Relaxed structures: Hf2W7

Biaxial strain was applied to Hf2W7 in the (0001) plane. Positive strain is tensile. Indices refer to the conventional cell of the ordered crystal (P-3m1). On the cubic axes of the simpler crystal in which Hf and W aren't told apart, (0001) is of the type {111}. The atoms and the rest of the lattice relaxed, so that the only stress is the imposed one.

Hf2W7 (P-3m1), -1% biaxial strain in the (0001) plane, relaxed in r2SCAN (VASP):
{"group": "P-3m1", "cell": {"a": 4.518, "c": 8.457}, "sites": [["Hf", "2d", "1/3", "2/3", 0.2212], ["W", "1a", 0, 0, 0], ["W", "2c", 0, 0, 0.3405], ["W", "2d", "1/3", "2/3", 0.5628], ["W", "2d", "1/3", "2/3", 0.8874]]}

Hf2W7 (P-3m1), -1% biaxial strain in the (0001) plane, relaxed in PBEsol (VASP):
{"group": "P-3m1", "cell": {"a": 4.482, "c": 8.419}, "sites": [["Hf", "2d", "1/3", "2/3", 0.2213], ["W", "1a", 0, 0, 0], ["W", "2c", 0, 0, 0.3401], ["W", "2d", "1/3", "2/3", 0.5612], ["W", "2d", "1/3", "2/3", 0.8877]]}

Hf2W7 (P-3m1), -2% biaxial strain in the (0001) plane, relaxed in r2SCAN (VASP):
{"group": "P-3m1", "cell": {"a": 4.472, "c": 8.565}, "sites": [["Hf", "2d", "1/3", "2/3", 0.2214], ["W", "1a", 0, 0, 0], ["W", "2c", 0, 0, 0.3408], ["W", "2d", "1/3", "2/3", 0.5617], ["W", "2d", "1/3", "2/3", 0.8884]]}

Hf2W7 (P-3m1), -2% biaxial strain in the (0001) plane, relaxed in PBEsol (VASP):
{"group": "P-3m1", "cell": {"a": 4.437, "c": 8.525}, "sites": [["Hf", "2d", "1/3", "2/3", 0.2214], ["W", "1a", 0, 0, 0], ["W", "2c", 0, 0, 0.3404], ["W", "2d", "1/3", "2/3", 0.5604], ["W", "2d", "1/3", "2/3", 0.8884]]}

Hf2W7 (P-3m1), -3% biaxial strain in the (0001) plane, relaxed in r2SCAN (VASP):
{"group": "P-3m1", "cell": {"a": 4.426, "c": 8.679}, "sites": [["Hf", "2d", "1/3", "2/3", 0.2214], ["W", "1a", 0, 0, 0], ["W", "2c", 0, 0, 0.3411], ["W", "2d", "1/3", "2/3", 0.5607], ["W", "2d", "1/3", "2/3", 0.8892]]}

Hf2W7 (P-3m1), -3% biaxial strain in the (0001) plane, relaxed in PBEsol (VASP):
{"group": "P-3m1", "cell": {"a": 4.392, "c": 8.635}, "sites": [["Hf", "2d", "1/3", "2/3", 0.2214], ["W", "1a", 0, 0, 0], ["W", "2c", 0, 0, 0.3406], ["W", "2d", "1/3", "2/3", 0.5597], ["W", "2d", "1/3", "2/3", 0.889]]}

Hf2W7 (P-3m1), -3% biaxial strain in the (0001) plane, other dimensions held, relaxed in r2SCAN (VASP):
{"group": "P-3m1", "cell": {"a": 4.426, "c": 8.366}, "sites": [["Hf", "2d", "1/3", "2/3", 0.2211], ["W", "1a", 0, 0, 0], ["W", "2c", 0, 0, 0.3397], ["W", "2d", "1/3", "2/3", 0.5611], ["W", "2d", "1/3", "2/3", 0.8879]]}

Hf2W7 (P-3m1), -3% biaxial strain in the (0001) plane, other dimensions held, relaxed in PBEsol (VASP):
{"group": "P-3m1", "cell": {"a": 4.392, "c": 8.334}, "sites": [["Hf", "2d", "1/3", "2/3", 0.2212], ["W", "1a", 0, 0, 0], ["W", "2c", 0, 0, 0.3393], ["W", "2d", "1/3", "2/3", 0.56], ["W", "2d", "1/3", "2/3", 0.888]]}
